Relaxed structures: Mg2TeCl2

In Mg2TeCl2, one Te atom in 7 was replaced by Sb or Bi. All runs used one cell of 35 atoms, in which the atoms and the lattice relaxed.

Mg2TeCl2 (R-3m), relaxed in rVV10:
{"group": "R-3m", "cell": {"a": 3.969, "c": 27.083}, "sites": [["Cl", "6c", 0, 0, 0.2199], ["Mg", "6c", 0, 0, 0.4005], ["Te", "3a", 0, 0, 0]]}

Mg2TeCl2 (R-3m), relaxed in r2SCAN+D4:
{"group": "R-3m", "cell": {"a": 3.923, "c": 27.42}, "sites": [["Cl", "6c", 0, 0, 0.2223], ["Mg", "6c", 0, 0, 0.3988], ["Te", "3a", 0, 0, 0]]}

Mg2TeCl2 (R-3m), relaxed in HSE06+D3(BJ):
{"group": "R-3m", "cell": {"a": 3.869, "c": 26.754}, "sites": [["Cl", "6c", 0, 0, 0.2203], ["Mg", "6c", 0, 0, 0.3999], ["Te", "3a", 0, 0, 0]]}

Sb substituting for Te in Mg2TeCl2 (R-3m), 1 in 7, spin-polarized, relaxed in r2SCAN+D3(BJ):
{"group": "R-3", "cell": {"a": 10.268, "c": 27.481}, "sites": [["Cl", "6c", 0, 0, 0.2215], ["Cl", "18f", 0.0455, 0.8082, 0.4448], ["Cl", "18f", 0.0477, 0.8046, 0.8865], ["Mg", "6c", 0, 0, 0.3995], ["Mg", "18f", 0.0462, 0.8147, 0.0668], ["Mg", "18f", 0.0494, 0.81, 0.2669], ["Sb", "3a", 0, 0, 0], ["Te", "18f", 0.0493, 0.8103, 0.6669]]}

Sb substituting for Te in Mg2TeCl2 (R-3m), 1 in 7, spin-polarized, relaxed in rVV10:
{"group": "R-3", "cell": {"a": 10.417, "c": 27.429}, "sites": [["Cl", "6c", 0, 0, 0.2199], ["Cl", "18f", 0.0452, 0.2371, 0.4462], ["Cl", "18f", 0.0474, 0.2431, 0.8851], ["Mg", "6c", 0, 0, 0.4007], ["Mg", "18f", 0.0463, 0.2316, 0.0679], ["Mg", "18f", 0.0493, 0.2393, 0.2656], ["Sb", "3a", 0, 0, 0], ["Te", "18f", 0.0488, 0.2385, 0.667]]}

Sb substituting for Te in Mg2TeCl2 (R-3m), 1 in 7, spin-polarized, relaxed in r2SCAN+D4:
{"group": "R-3", "cell": {"a": 10.295, "c": 27.737}, "sites": [["Cl", "6c", 0, 0, 0.2224], ["Cl", "18f", 0.0455, 0.8082, 0.4439], ["Cl", "18f", 0.0478, 0.8047, 0.8874], ["Mg", "6c", 0, 0, 0.399], ["Mg", "18f", 0.0462, 0.8147, 0.0662], ["Mg", "18f", 0.0493, 0.81, 0.2674], ["Sb", "3a", 0, 0, 0], ["Te", "18f", 0.0492, 0.8103, 0.6669]]}

Bi substituting for Te in Mg2TeCl2 (R-3m), 1 in 7, spin-polarized, relaxed in r2SCAN+D3(BJ):
{"group": "R-3", "cell": {"a": 10.292, "c": 27.493}, "sites": [["Bi", "3a", 0, 0, 0], ["Cl", "6c", 0, 0, 0.2218], ["Cl", "18f", 0.0465, 0.2369, 0.4448], ["Cl", "18f", 0.0479, 0.2442, 0.8862], ["Mg", "6c", 0, 0, 0.3986], ["Mg", "18f", 0.047, 0.2346, 0.0681], ["Mg", "18f", 0.0489, 0.2389, 0.2673], ["Te", "18f", 0.0497, 0.2399, 0.6669]]}

Bi substituting for Te in Mg2TeCl2 (R-3m), 1 in 7, spin-polarized, relaxed in rVV10:
{"group": "R-3", "cell": {"a": 10.444, "c": 27.445}, "sites": [["Bi", "3a", 0, 0, 0], ["Cl", "6c", 0, 0, 0.2202], ["Cl", "18f", 0.0462, 0.2366, 0.4462], ["Cl", "18f", 0.0475, 0.2446, 0.8848], ["Mg", "6c", 0, 0, 0.3996], ["Mg", "18f", 0.0472, 0.2353, 0.0695], ["Mg", "18f", 0.0488, 0.2387, 0.2661], ["Te", "18f", 0.0493, 0.2396, 0.6671]]}

Bi substituting for Te in Mg2TeCl2 (R-3m), 1 in 7, spin-polarized, relaxed in r2SCAN+D4:
{"group": "R-3", "cell": {"a": 10.318, "c": 27.754}, "sites": [["Bi", "3a", 0, 0, 0], ["Cl", "6c", 0, 0, 0.2228], ["Cl", "18f", 0.0465, 0.8094, 0.4439], ["Cl", "18f", 0.048, 0.8037, 0.8871], ["Mg", "6c", 0, 0, 0.3981], ["Mg", "18f", 0.047, 0.8123, 0.0675], ["Mg", "18f", 0.0488, 0.8099, 0.2679], ["Te", "18f", 0.0496, 0.8098, 0.6669]]}
